Relaxed structures from a DFT study of W on Al's site in InAl7N8 (Cm)

They can include metastable forms and reference structures, such as a clean host or a free molecule. Learned potentials proposed many of the starting structures, and made any amorphous part.

A periodic cell (Al27In4N32W, charge +3), relaxed in r2SCAN:
64
Lattice="-5.0701 6.3149 5.4776 5.0701 6.3149 -5.4776 -5.1002 6.3149 -5.4806" pbc="T T T"
Al 0.001 10.955 -8.253
N -0.744 9.471 -7.438
Al -2.605 9.383 -7.268
W -2.546 12.63 -7.31
N -0.655 12.63 -7.302
N -2.96 6.315 -5.481
Al -5.121 9.468 -5.452
N -3.172 9.468 -5.451
In 0 9.478 -5.486
N 2.106 9.482 -5.472
N -2.99 12.63 -5.5
Al -5.121 15.792 -5.452
N -3.172 15.793 -5.452
Al -0.047 6.316 -5.45
N 1.91 6.316 -5.448
Al 2.563 7.897 -4.62
N -0.662 7.789 -4.471
Al -2.543 7.878 -4.53
N -5.757 7.995 -4.48
N -5.744 10.922 -4.456
Al -2.545 10.976 -4.471
N -0.692 11.165 -4.472
N -5.744 14.339 -4.456
Al -2.546 14.285 -4.471
N -5.757 17.265 -4.48
Al -5.068 7.992 -2.776
N -3.186 4.726 -2.713
Al -0.109 4.733 -2.728
N 1.909 4.762 -2.697
N -3.185 7.906 -2.713
Al -0.11 7.898 -2.728
N 1.909 7.869 -2.697
Al -5.105 11.046 -2.711
N -3.194 11.032 -2.705
Al -0.031 11.075 -2.72
Al -5.106 14.215 -2.71
N -3.194 14.228 -2.704
N -0.698 6.315 -1.957
N -5.814 9.475 -1.96
N -0.728 12.631 -1.962
Al -2.506 3.159 -1.82
N -0.58 3.158 -1.817
Al -2.606 6.315 -1.827
Al -2.506 9.473 -1.82
N -0.58 9.473 -1.817
Al -7.675 9.563 -1.791
Al -7.585 12.631 -1.836
N -5.669 12.63 -1.818
Al -2.607 12.63 -1.832
N -3.14 6.315 0.028
In -0.097 6.316 0.033
In -5.069 9.469 -0.009
N -2.963 9.464 0.005
In -10.132 12.629 -0.028
Al -5.049 6.315 0.13
Al -2.508 11.049 0.857
Al -7.613 11.068 0.948
Al -2.53 4.724 0.964
N -5.762 7.781 1.005
Al -2.53 7.907 0.964
N -5.731 11.157 1.006
N -3.187 4.76 2.754
Al -5.101 7.871 2.758
N -3.187 7.872 2.754

A periodic cell (Al27In4N32W, charge +1, atomic moments summing to 1.8 μB), relaxed in r2SCAN:
64
Lattice="-5.0701 6.3149 5.4776 5.0701 6.3149 -5.4776 -5.1002 6.3149 -5.4806" pbc="T T T"
Al -0.014 11.015 -8.209
N -0.741 9.476 -7.439
W -2.587 12.631 -7.351
Al -2.618 9.415 -7.297
N -0.524 12.632 -7.264
Al -2.618 15.846 -7.296
N -2.984 6.316 -5.48
N -3.171 9.475 -5.455
In -0.003 9.478 -5.486
N 2.102 9.494 -5.486
In -5.119 12.63 -5.454
N -3.172 15.786 -5.455
Al -0.042 6.315 -5.445
N 1.919 6.315 -5.445
Al -5.122 9.475 -5.442
N -2.98 12.629 -5.38
Al -5.123 15.786 -5.441
Al 2.549 7.922 -4.586
N -0.681 7.787 -4.482
Al -2.555 7.886 -4.535
N -5.753 8.001 -4.466
N -5.756 10.934 -4.461
Al -2.532 11.014 -4.483
N -0.664 11.155 -4.455
Al -2.533 14.246 -4.484
N -5.756 14.327 -4.46
N -5.754 17.26 -4.466
N 1.845 4.659 -2.778
N 1.847 7.972 -2.78
N -3.174 4.722 -2.719
Al -0.085 4.72 -2.74
Al -5.082 7.931 -2.733
N -3.171 7.91 -2.719
Al -0.083 7.911 -2.741
Al -5.106 11.035 -2.719
N -3.194 11.029 -2.701
Al -0.019 11.073 -2.714
Al -5.106 14.226 -2.719
N -3.194 14.23 -2.701
N -0.679 6.316 -1.96
N -5.811 9.47 -1.961
N -0.728 12.63 -1.958
N -0.592 3.148 -1.809
Al -2.509 3.16 -1.827
Al -2.598 6.316 -1.823
Al -2.507 9.471 -1.824
N -0.591 9.482 -1.808
Al -7.584 12.631 -1.828
N -5.666 12.63 -1.818
Al -2.612 12.63 -1.827
N -3.14 6.315 0.03
In -5.074 9.468 -0.009
N -2.968 9.454 -0.006
In -10.157 12.631 -0.016
Al -5.08 6.316 0.081
Al -2.521 11.025 0.894
Al -7.626 11.059 0.943
Al -2.534 4.739 0.958
N -5.735 7.79 1.023
Al -2.534 7.892 0.958
N -5.753 11.158 0.996
N -3.176 4.77 2.763
Al -5.089 7.872 2.764
N -3.176 7.861 2.763

A periodic cell (Al27In4N32W, charge -1, atomic moments summing to 1.7 μB), relaxed in r2SCAN:
64
Lattice="-5.0701 6.3149 5.4776 5.0701 6.3149 -5.4776 -5.1002 6.3149 -5.4806" pbc="T T T"
Al -0.058 11.021 -8.208
N -0.738 9.45 -7.448
Al -2.607 9.421 -7.3
W -2.908 12.631 -7.27
N -0.419 12.63 -7.299
Al -2.607 15.84 -7.3
In -5.081 6.316 -5.468
N -2.974 6.316 -5.46
N -3.15 9.484 -5.452
In 0.026 9.463 -5.498
N 2.127 9.502 -5.481
N -3.151 15.776 -5.452
Al -0.032 6.315 -5.436
N 1.931 6.316 -5.443
Al -5.109 9.511 -5.444
Al -0.148 12.63 -5.405
Al -5.109 15.75 -5.444
N -2.637 12.63 -5.298
Al 2.562 7.926 -4.569
N -0.663 7.79 -4.486
Al -2.539 7.892 -4.511
N -5.748 8.024 -4.487
N -5.735 10.995 -4.488
Al -2.479 11.001 -4.452
N -5.735 14.265 -4.488
Al -2.479 14.259 -4.452
N -5.748 17.237 -4.487
N -0.611 11.096 -4.412
N 1.852 4.609 -2.807
N 1.853 8.023 -2.807
N -3.238 4.651 -2.748
Al -0.099 4.807 -2.694
Al -0.099 7.824 -2.694
Al -5.128 7.925 -2.731
N -3.238 7.98 -2.748
N -3.178 11.035 -2.682
Al -5.092 11.054 -2.745
Al 0.015 11.052 -2.69
Al -5.092 14.207 -2.745
N -3.178 14.226 -2.682
N -1.049 6.315 -2.099
N -5.808 9.496 -1.97
N -0.701 12.63 -1.949
Al -2.499 3.173 -1.825
N -0.584 3.167 -1.8
Al -2.852 6.316 -1.842
Al -2.499 9.458 -1.825
N -0.584 9.464 -1.8
Al -7.565 12.631 -1.809
N -5.65 12.63 -1.809
Al -2.59 12.63 -1.82
In 0.017 6.315 -0.198
N -2.944 9.445 -0.004
In -5.045 9.483 -0.02
N -3.218 6.316 0.064
Al -2.528 4.774 0.947
Al -2.528 7.857 0.947
Al -2.509 11.021 0.909
Al -7.61 11.054 0.966
N -5.733 11.156 0.991
N -5.681 7.85 1.066
N -3.149 4.779 2.78
Al -5.055 7.894 2.788
N -3.149 7.853 2.78

A periodic cell (Al27In4N32W, charge -1, atomic moments summing to 3.2 μB), relaxed in r2SCAN:
64
Lattice="-5.0701 6.3149 5.4776 5.0701 6.3149 -5.4776 -5.1002 6.3149 -5.4806" pbc="T T T"
Al -0.05 11.037 -8.202
N -0.743 9.469 -7.448
Al -2.627 9.466 -7.321
Al -2.627 15.795 -7.321
W -2.723 12.63 -7.159
N -0.451 12.63 -7.25
N -2.997 6.316 -5.48
Al -0.039 6.315 -5.453
N 1.914 6.315 -5.473
N -3.165 9.478 -5.454
In 0.02 9.466 -5.5
N 2.123 9.504 -5.49
N -3.165 15.783 -5.453
Al -5.117 9.495 -5.446
Al -0.035 12.63 -5.396
Al -5.117 15.766 -5.446
N -2.871 12.63 -5.144
Al 2.544 7.907 -4.565
N -0.693 7.787 -4.505
Al -2.56 7.888 -4.538
N -5.751 8.014 -4.479
N -5.737 10.97 -4.479
N -5.737 14.291 -4.479
N -5.751 17.247 -4.479
Al -2.501 10.989 -4.438
N -0.627 11.126 -4.436
Al -2.502 14.271 -4.438
N 1.813 4.603 -2.866
N 1.813 8.028 -2.866
N -3.208 4.699 -2.741
Al -0.061 4.764 -2.746
Al -5.121 7.91 -2.724
N -3.208 7.933 -2.741
Al -0.061 7.867 -2.745
Al -5.1 11.037 -2.734
N -3.188 11.008 -2.667
Al 0.005 11.058 -2.703
Al -5.1 14.223 -2.735
N -3.188 14.253 -2.667
N -0.863 6.315 -2.046
N -5.814 9.477 -1.971
N -0.716 12.63 -1.964
Al -2.499 3.183 -1.822
N -0.587 3.162 -1.81
Al -2.71 6.316 -1.836
Al -2.499 9.448 -1.822
N -0.587 9.469 -1.81
Al -7.578 12.631 -1.822
N -5.661 12.63 -1.824
Al -2.607 12.63 -1.835
In 0.049 6.315 -0.102
N -3.155 6.316 0.05
N -2.947 9.442 -0.013
In -5.05 9.48 -0.022
In -0.003 12.631 -0.003
Al -2.526 11.039 0.912
Al -7.631 11.058 0.94
Al -2.517 4.751 0.955
N -5.697 7.82 1.042
Al -2.517 7.88 0.956
N -5.763 11.159 0.973
N -3.159 4.774 2.771
Al -5.066 7.888 2.775
N -3.159 7.858 2.771

A periodic cell (Al27In4N32W, charge -3), relaxed in r2SCAN:
64
Lattice="-5.0701 6.3149 5.4776 5.0701 6.3149 -5.4776 -5.1002 6.3149 -5.4806" pbc="T T T"
Al -0.081 10.987 -8.226
N -0.733 9.434 -7.413
Al -2.607 9.432 -7.31
W -3.109 12.63 -7.315
N -0.223 12.63 -7.326
Al -2.607 15.827 -7.309
In -5.08 6.315 -5.469
N 1.945 6.315 -5.454
In 0.023 9.44 -5.457
N -3.151 9.482 -5.458
N 2.122 9.518 -5.504
Al -5.105 9.553 -5.463
Al -5.105 15.706 -5.463
N -3.15 15.777 -5.458
N -2.979 6.315 -5.448
Al -0.019 6.315 -5.391
N -2.518 12.63 -5.396
Al -0.284 12.63 -5.408
Al 2.575 7.949 -4.581
N -0.674 7.772 -4.451
Al -2.54 7.895 -4.492
N -5.737 8.042 -4.519
Al -2.509 11.023 -4.488
Al -2.509 14.236 -4.488
N -5.737 17.217 -4.519
N -5.773 10.989 -4.446
N -0.639 11.073 -4.389
N -5.773 14.27 -4.446
N 1.91 4.535 -2.87
N 1.91 8.095 -2.87
N -3.284 4.593 -2.782
N -3.284 8.037 -2.782
Al -5.151 7.958 -2.748
N -3.185 11.045 -2.693
Al 0.007 11.028 -2.679
Al -5.099 11.057 -2.725
Al -5.099 14.202 -2.725
N -3.185 14.214 -2.693
Al -0.047 4.944 -2.635
Al -0.047 7.685 -2.635
N -1.271 6.315 -2.024
N -0.701 12.63 -1.954
N -5.803 9.511 -1.936
Al -2.49 3.187 -1.846
N -0.586 3.183 -1.801
Al -3.074 6.315 -1.813
Al -2.49 9.443 -1.846
N -0.586 9.447 -1.801
Al -7.57 12.63 -1.793
N -5.651 12.63 -1.779
Al -2.589 12.63 -1.831
In -0.075 6.315 -0.23
N -2.948 9.427 -0.027
In -5.048 9.504 0.02
N -3.302 6.315 0.138
Al -2.496 10.996 0.896
Al -2.561 4.784 0.959
Al -2.561 7.846 0.959
Al -7.61 11.049 0.985
N -5.744 11.173 1.027
N -5.709 7.871 1.089
N -3.158 4.785 2.803
N -3.158 7.844 2.803
Al -5.063 7.916 2.799

A periodic cell (Al27In4N32W, charge -3, atomic moments summing to 1.5 μB), relaxed in r2SCAN:
64
Lattice="-5.0701 6.3149 5.4776 5.0701 6.3149 -5.4776 -5.1002 6.3149 -5.4806" pbc="T T T"
Al -0.076 11.016 -8.199
N -0.737 9.449 -7.417
Al -2.618 9.47 -7.311
N -0.294 12.63 -7.291
Al -2.618 15.791 -7.311
W -2.942 12.63 -7.142
In -5.089 6.315 -5.46
N 1.937 6.316 -5.478
In 0.041 9.43 -5.468
N 2.134 9.512 -5.507
N -2.983 6.315 -5.449
Al -0.019 6.315 -5.409
Al -5.106 9.543 -5.436
N -3.148 9.46 -5.442
Al -0.239 12.63 -5.387
Al -5.106 15.718 -5.436
N -3.148 15.801 -5.442
N -2.479 12.63 -5.259
Al 2.56 7.925 -4.565
N -0.67 7.769 -4.456
Al -2.535 7.884 -4.495
N -5.742 8.034 -4.492
Al -2.482 10.991 -4.472
Al -2.482 14.269 -4.472
N -5.742 17.227 -4.492
N -5.782 10.984 -4.442
N -0.601 11.057 -4.384
N -5.782 14.276 -4.442
N 1.84 4.524 -2.904
N 1.84 8.107 -2.905
N -3.256 4.633 -2.758
N -3.256 7.998 -2.758
Al -5.146 7.93 -2.722
Al -5.104 11.049 -2.727
N -3.186 11.028 -2.692
Al 0.021 11.033 -2.671
Al -5.104 14.212 -2.727
N -3.186 14.233 -2.692
Al -0.025 4.849 -2.644
Al -0.025 7.782 -2.644
N -1.119 6.316 -2.078
N -0.702 12.63 -1.952
N -5.807 9.496 -1.94
Al -2.492 3.185 -1.835
N -0.588 3.169 -1.782
Al -2.934 6.315 -1.821
Al -2.492 9.446 -1.834
N -0.588 9.462 -1.782
Al -7.569 12.63 -1.792
N -5.651 12.63 -1.786
Al -2.594 12.63 -1.846
In -0.035 6.316 -0.194
N -2.936 9.434 -0.029
In -5.029 9.516 0.009
N -3.25 6.316 0.107
Al -2.511 11.021 0.913
Al -2.56 4.769 0.97
Al -2.56 7.863 0.97
Al -7.605 11.062 0.983
N -5.74 11.176 1.022
N -5.671 7.889 1.093
N -3.151 4.783 2.815
N -3.151 7.848 2.816
Al -5.049 7.912 2.807

A periodic cell (Al27In4N32W, charge -2, atomic moments summing to 0.8 μB), relaxed in r2SCAN:
64
Lattice="-5.0701 6.3149 5.4776 5.0701 6.3149 -5.4776 -5.1002 6.3149 -5.4806" pbc="T T T"
Al -0.074 11.006 -8.212
N -0.745 9.442 -7.434
Al -2.618 9.449 -7.318
N -0.282 12.63 -7.302
Al -2.618 15.811 -7.318
W -3.038 12.63 -7.204
In -5.085 6.314 -5.471
N -2.977 6.315 -5.456
N 1.934 6.315 -5.456
In 0.013 9.449 -5.481
N -3.15 9.477 -5.458
N 2.116 9.506 -5.49
N -3.15 15.782 -5.458
Al -0.028 6.315 -5.414
Al -5.107 9.536 -5.447
Al -0.148 12.63 -5.412
Al -5.106 15.723 -5.448
N -2.697 12.63 -5.318
Al 2.563 7.93 -4.571
N -0.667 7.779 -4.46
Al -2.537 7.891 -4.5
N -5.744 8.034 -4.502
N -5.769 10.989 -4.462
Al -2.514 11.011 -4.471
Al -2.514 14.249 -4.471
N -5.769 14.27 -4.462
N -5.744 17.225 -4.501
N -0.64 11.104 -4.416
N 1.861 4.593 -2.852
N 1.861 8.037 -2.852
N -3.262 4.616 -2.765
N -3.262 8.013 -2.765
Al -5.144 7.938 -2.735
N -3.188 11.036 -2.688
Al -0.003 11.042 -2.692
Al -5.103 11.056 -2.736
Al -5.104 14.203 -2.736
N -3.188 14.224 -2.688
Al -0.062 4.845 -2.647
Al -0.062 7.785 -2.647
N -1.144 6.315 -2.098
N -5.814 9.502 -1.957
N -0.71 12.63 -1.958
Al -2.503 3.174 -1.831
N -0.594 3.165 -1.794
Al -2.957 6.315 -1.849
Al -2.503 9.456 -1.831
N -0.594 9.464 -1.794
Al -7.577 12.63 -1.805
N -5.659 12.63 -1.792
Al -2.599 12.63 -1.828
In -0.065 6.315 -0.221
N -2.954 9.439 -0.013
In -5.057 9.495 -0.004
N -3.227 6.315 0.097
Al -2.507 11.014 0.907
Al -2.55 4.764 0.964
Al -2.55 7.865 0.964
Al -7.607 11.053 0.978
N -5.737 11.165 1.017
N -5.71 7.841 1.062
N -3.168 4.777 2.795
Al -5.072 7.903 2.786
N -3.167 7.853 2.795

A periodic cell (Al27In4N32W, charge -2, atomic moments summing to 2.4 μB), relaxed in r2SCAN:
64
Lattice="-5.0701 6.3149 5.4776 5.0701 6.3149 -5.4776 -5.1002 6.3149 -5.4806" pbc="T T T"
Al -0.074 11.029 -8.205
N -0.76 9.459 -7.451
Al -2.643 9.48 -7.317
N -0.433 12.63 -7.296
Al -2.643 15.779 -7.317
W -2.773 12.63 -7.121
N -3.015 6.315 -5.467
N 1.911 6.315 -5.48
In 5.049 6.315 -5.468
In 0.028 9.43 -5.511
N 2.123 9.495 -5.495
Al -0.046 6.315 -5.445
Al -5.136 9.529 -5.434
N -3.177 9.472 -5.447
Al -0.27 12.63 -5.365
Al -5.136 15.73 -5.434
N -3.177 15.787 -5.447
N -2.364 12.63 -5.219
Al 2.528 7.909 -4.553
N -0.705 7.775 -4.502
Al -2.57 7.885 -4.521
N -5.769 8.028 -4.485
N -5.785 11.001 -4.48
Al -2.468 10.98 -4.454
N -5.785 14.259 -4.48
Al -2.468 14.279 -4.454
N -5.768 17.231 -4.484
N -0.584 11.025 -4.382
N 1.786 4.604 -2.863
N 1.786 8.026 -2.863
Al -5.124 11.048 -2.751
Al -5.124 14.211 -2.751
N -3.246 4.665 -2.745
Al -0.094 4.794 -2.721
Al -0.094 7.836 -2.721
Al -5.144 7.915 -2.728
N -3.246 7.965 -2.745
N -3.204 11.021 -2.694
Al 0.015 11.033 -2.673
N -3.204 14.239 -2.694
N -1.009 6.315 -2.096
N -5.83 9.485 -1.974
N -0.719 12.63 -1.966
Al -2.512 3.175 -1.827
N -0.604 3.174 -1.787
Al -2.823 6.315 -1.825
Al -2.512 9.455 -1.827
N -0.604 9.456 -1.787
Al -7.584 12.63 -1.807
N -5.669 12.63 -1.812
Al -2.613 12.63 -1.85
In 0.048 6.315 -0.187
N -2.947 9.449 -0.017
In -5.042 9.514 -0.033
N -3.254 6.315 0.067
Al -2.542 11.036 0.925
Al -2.572 4.772 0.953
Al -2.572 7.858 0.953
Al -7.641 11.06 0.956
N -5.775 11.17 0.976
N -5.654 7.919 1.096
N -3.158 4.772 2.802
Al -5.055 7.912 2.805
N -3.158 7.858 2.802

A periodic cell (Al27In4N32W, atomic moments summing to 2.4 μB), relaxed in r2SCAN:
64
Lattice="-5.0701 6.3149 5.4776 5.0701 6.3149 -5.4776 -5.1002 6.3149 -5.4806" pbc="T T T"
Al -0.005 11.015 -8.216
W -2.484 12.63 -7.54
N -0.743 9.477 -7.436
Al -2.629 9.413 -7.287
Al -2.629 15.848 -7.287
N -0.454 12.63 -7.247
N -2.992 6.316 -5.473
Al -0.051 6.316 -5.451
In 0.012 9.47 -5.481
N 2.116 9.463 -5.463
In -5.068 12.63 -5.481
Al -5.12 9.485 -5.447
N -3.17 9.473 -5.449
N -2.966 12.63 -5.4
Al -5.12 15.776 -5.447
N -3.17 15.788 -5.449
N -0.693 7.786 -4.482
Al -2.562 7.892 -4.529
Al 2.556 7.853 -4.519
N -5.729 8.02 -4.475
N -5.752 10.946 -4.469
Al -2.54 11.041 -4.505
N -0.661 11.151 -4.453
Al -2.54 14.22 -4.505
N -5.752 14.315 -4.469
N -5.729 17.241 -4.475
N 1.8 4.596 -2.76
N 1.8 8.035 -2.76
N -3.169 4.712 -2.71
Al -0.096 4.719 -2.734
Al -5.076 7.931 -2.738
N -3.169 7.92 -2.71
Al -0.095 7.912 -2.734
Al -5.109 11.036 -2.726
N -3.199 11.025 -2.708
Al -0.025 11.072 -2.711
Al -5.109 14.224 -2.727
N -3.199 14.236 -2.709
N -0.71 6.316 -1.963
N -5.814 9.469 -1.959
N -0.736 12.63 -1.957
Al -2.512 3.145 -1.81
N -0.604 3.142 -1.806
Al -2.614 6.315 -1.814
Al -2.512 9.486 -1.81
N -0.604 9.489 -1.806
Al -7.593 12.63 -1.824
N -5.681 12.63 -1.823
Al -2.626 12.631 -1.838
N -3.136 6.316 0.045
In -5.058 9.476 -0.004
N -2.954 9.483 0.014
N -3.188 12.63 -0.013
In -0.002 12.63 -0.003
Al -5.074 6.316 0.093
Al -7.632 11.054 0.949
Al -2.527 4.729 0.96
N -5.731 7.795 1.025
Al -2.527 7.903 0.96
Al -2.514 11.093 0.958
N -5.763 11.16 0.996
N -3.181 4.777 2.767
Al -5.095 7.873 2.767
N -3.181 7.854 2.767

A periodic cell (Al27In4N32W, charge +2, atomic moments summing to 0.9 μB), relaxed in r2SCAN:
64
Lattice="-5.0701 6.3149 5.4776 5.0701 6.3149 -5.4776 -5.1002 6.3149 -5.4806" pbc="T T T"
Al -0.01 10.988 -8.222
N -0.749 9.474 -7.441
Al -2.619 9.413 -7.29
W -2.553 12.631 -7.304
N -0.595 12.631 -7.269
Al -2.619 15.848 -7.29
N 1.915 6.316 -5.452
N -3.172 9.473 -5.457
In -0.001 9.476 -5.489
N 2.107 9.487 -5.478
N -3.172 15.788 -5.457
Al -0.043 6.315 -5.447
Al -5.122 9.468 -5.445
N -2.96 12.63 -5.442
Al -5.122 15.793 -5.445
Al 2.555 7.905 -4.598
N -0.672 7.788 -4.476
Al -2.55 7.882 -4.535
N -5.754 7.997 -4.467
N -5.744 10.931 -4.461
Al -2.541 10.989 -4.476
N -0.679 11.161 -4.465
N -5.744 14.33 -4.461
Al -2.542 14.271 -4.476
N -5.754 17.264 -4.467
N 1.873 7.895 -2.75
N -3.182 4.724 -2.718
Al -0.092 4.728 -2.733
N 1.872 4.737 -2.75
N -3.182 7.907 -2.718
Al -0.092 7.903 -2.733
Al -5.08 7.959 -2.744
Al -5.108 11.04 -2.713
N -3.196 11.03 -2.703
Al -0.027 11.074 -2.717
Al -5.108 14.221 -2.713
N -3.196 14.231 -2.702
N -0.695 6.315 -1.961
N -5.819 9.472 -1.963
N -0.728 12.63 -1.962
Al -2.507 3.16 -1.823
N -0.586 3.153 -1.811
Al -2.603 6.315 -1.828
Al -2.507 9.47 -1.823
N -0.586 9.478 -1.811
Al -7.586 12.631 -1.833
N -5.669 12.63 -1.818
Al -2.61 12.63 -1.83
N -3.134 6.316 0.029
In -0.052 6.316 0.02
In -5.071 9.469 -0.011
N -2.963 9.459 0
In -10.146 12.63 -0.02
N -8.042 12.63 -0.005
Al -5.053 6.315 0.109
Al -2.515 11.041 0.88
Al -7.621 11.063 0.943
Al -2.529 4.73 0.961
N -5.75 7.785 1.013
Al -2.53 7.902 0.961
N -5.742 11.158 1.001
N -3.183 4.761 2.757
Al -5.097 7.872 2.761
N -3.183 7.871 2.756

A periodic cell (Al27In4N32W, charge +3), relaxed in r2SCAN:
64
Lattice="-5.0701 6.3149 5.4776 5.0701 6.3149 -5.4776 -5.1002 6.3149 -5.4806" pbc="T T T"
Al -0.037 11.035 -8.198
Al -2.608 9.479 -7.394
N -0.737 9.465 -7.434
Al -2.519 12.622 -7.301
N -0.591 12.625 -7.288
Al -2.62 15.793 -7.299
N -3 6.325 -5.46
N -3.16 9.467 -5.454
In 0.054 9.533 -5.529
N 2.141 9.461 -5.463
In -5.089 12.637 -5.481
N -2.981 12.632 -5.48
N -3.171 15.789 -5.455
N 1.929 6.321 -5.449
Al -0.038 12.642 -5.432
Al -5.117 15.773 -5.427
N -0.753 7.805 -4.466
W -2.614 7.896 -4.52
Al 2.554 7.891 -4.511
N -5.706 7.996 -4.468
N -5.751 10.949 -4.464
Al -2.523 11.133 -4.483
N -0.662 11.148 -4.465
Al -2.552 14.208 -4.525
N -5.763 14.314 -4.463
N -5.758 17.238 -4.455
N -3.193 4.709 -2.703
Al -0.02 4.765 -2.726
N 1.89 4.761 -2.713
Al -5.193 7.902 -2.692
N -3.184 7.903 -2.712
N 1.899 7.878 -2.718
Al -5.106 11.03 -2.723
N -3.19 11.034 -2.711
Al -0.004 11.067 -2.726
Al -5.1 14.225 -2.733
N -3.192 14.226 -2.719
Al 0.01 7.889 -2.648
N -0.728 6.329 -1.97
N -5.803 9.476 -1.957
N -0.719 12.628 -1.988
Al -7.571 12.628 -1.908
Al -2.499 3.135 -1.836
N -0.577 3.165 -1.824
Al -2.589 6.236 -1.765
N -0.58 9.479 -1.81
Al -2.473 9.555 -1.766
N -5.673 12.633 -1.804
Al -2.612 12.647 -1.84
Al -0.131 3.177 0.016
N -3.158 6.31 0.039
In -5.087 9.473 0.004
N -2.976 9.472 0.019
Al -5.055 12.579 -0.007
In -0.101 12.588 -0.03
Al -2.535 7.891 0.949
Al -2.529 4.74 0.97
N -5.748 7.786 1.013
Al -7.614 10.974 0.995
Al -2.542 11.043 0.967
N -5.756 11.193 1.007
Al -5.091 7.881 2.744
N -3.168 4.753 2.774
N -3.176 7.874 2.768

A periodic cell (Al27In4N32W, charge +1, atomic moments summing to 1.8 μB), relaxed in r2SCAN:
64
Lattice="-5.0701 6.3149 5.4776 5.0701 6.3149 -5.4776 -5.1002 6.3149 -5.4806" pbc="T T T"
Al -0.034 11.036 -8.196
Al -2.613 9.498 -7.361
N -0.731 9.47 -7.432
Al -2.527 12.629 -7.302
N -0.609 12.62 -7.285
Al -2.636 15.791 -7.302
N 1.923 6.322 -5.454
In 0.01 9.461 -5.485
N 2.126 9.464 -5.469
N -3.227 9.594 -5.509
In -5.087 12.637 -5.478
N -2.982 12.656 -5.475
N -3.173 15.779 -5.451
Al -0.037 12.628 -5.436
Al -5.118 15.78 -5.431
N -0.677 7.748 -4.473
W -2.712 7.944 -4.507
Al 2.566 7.887 -4.526
N -5.676 8.001 -4.469
N -5.77 10.955 -4.464
Al -2.53 11.119 -4.513
N -0.662 11.149 -4.47
Al -2.545 14.216 -4.521
N -5.76 14.317 -4.463
N -5.755 17.251 -4.458
N -3.188 4.725 -2.711
Al -0.019 4.756 -2.726
N 1.892 4.77 -2.721
Al -5.159 7.906 -2.673
Al -0.013 7.872 -2.706
N 1.905 7.877 -2.725
Al -5.101 11.028 -2.73
N -3.18 11.028 -2.715
Al -0.016 11.067 -2.727
Al -5.1 14.224 -2.728
N -3.19 14.229 -2.718
N -3.228 7.927 -2.571
N -0.721 6.314 -1.954
N -5.821 9.482 -1.955
N -0.726 12.629 -1.973
Al -7.563 12.613 -1.882
Al -2.512 3.15 -1.835
N -0.597 3.16 -1.831
Al -2.596 6.28 -1.773
Al -2.476 9.517 -1.766
N -0.573 9.473 -1.811
N -5.654 12.624 -1.831
Al -2.614 12.639 -1.831
Al -0.096 3.198 0.005
N -3.16 6.309 0.049
In -5.067 9.46 -0.008
N -2.963 9.483 0.038
N -8.03 12.538 -0.05
Al -5.099 12.594 0.014
In -0.005 12.586 -0.034
Al -2.542 4.734 0.963
N -5.738 7.78 1.011
Al -2.533 7.894 0.961
Al -7.595 10.998 0.967
N -5.729 11.145 1.011
Al -2.535 11.064 0.961
N -3.179 4.748 2.76
Al -5.092 7.878 2.751
N -3.172 7.879 2.775

A periodic cell (Al27In4N32W, charge -1, atomic moments summing to 1.7 μB), relaxed in r2SCAN:
64
Lattice="-5.0701 6.3149 5.4776 5.0701 6.3149 -5.4776 -5.1002 6.3149 -5.4806" pbc="T T T"
Al -0.03 11.051 -8.2
N -0.73 9.481 -7.456
Al -2.621 9.489 -7.354
Al -2.55 12.616 -7.28
N -0.644 12.608 -7.267
Al -2.659 15.811 -7.285
N -3.238 9.583 -5.585
N 1.913 6.329 -5.462
In -4.965 6.367 -5.463
In -0.054 9.456 -5.474
N 2.085 9.476 -5.482
In -5.071 12.636 -5.471
N -2.97 12.625 -5.444
Al -0.039 12.626 -5.431
Al -5.096 15.818 -5.419
N -3.157 15.785 -5.428
N -0.606 7.732 -4.498
Al 2.51 7.897 -4.53
N -5.776 8.035 -4.456
N -5.77 10.948 -4.475
Al -2.532 10.992 -4.494
N -0.656 11.169 -4.454
Al -2.533 14.209 -4.521
N -5.741 14.335 -4.474
N -5.725 17.308 -4.469
W -2.717 7.997 -4.16
N -3.184 4.719 -2.712
Al -0.013 4.765 -2.734
N 1.895 4.777 -2.74
Al -5.243 7.907 -2.665
Al -0.039 7.896 -2.731
N 1.897 7.88 -2.699
Al -5.103 11.038 -2.738
N -3.2 11.089 -2.691
Al -0.002 11.092 -2.713
Al -5.085 14.237 -2.734
N -3.174 14.242 -2.719
N -3.367 7.922 -2.346
N -0.725 6.322 -1.944
N -5.85 9.508 -1.94
Al -7.552 12.633 -1.898
N -5.642 12.639 -1.874
N -0.698 12.653 -1.932
Al -2.514 3.16 -1.829
N -0.603 3.169 -1.837
Al -2.608 6.267 -1.758
Al -2.435 9.546 -1.837
N -0.514 9.505 -1.777
Al -2.594 12.661 -1.816
N -7.934 12.552 -0.117
Al -0.046 3.182 0.008
In -5.022 9.464 -0.023
N -2.916 9.517 0.016
Al -5.126 12.6 -0.01
N -3.154 6.301 0.065
Al -2.517 7.915 0.934
Al -7.577 11.06 0.943
Al -2.507 11.096 0.945
Al -2.545 4.719 0.955
N -5.725 7.79 1.006
N -5.707 11.134 1.005
N -3.174 4.753 2.74
N -3.167 7.89 2.729
Al -5.081 7.888 2.751
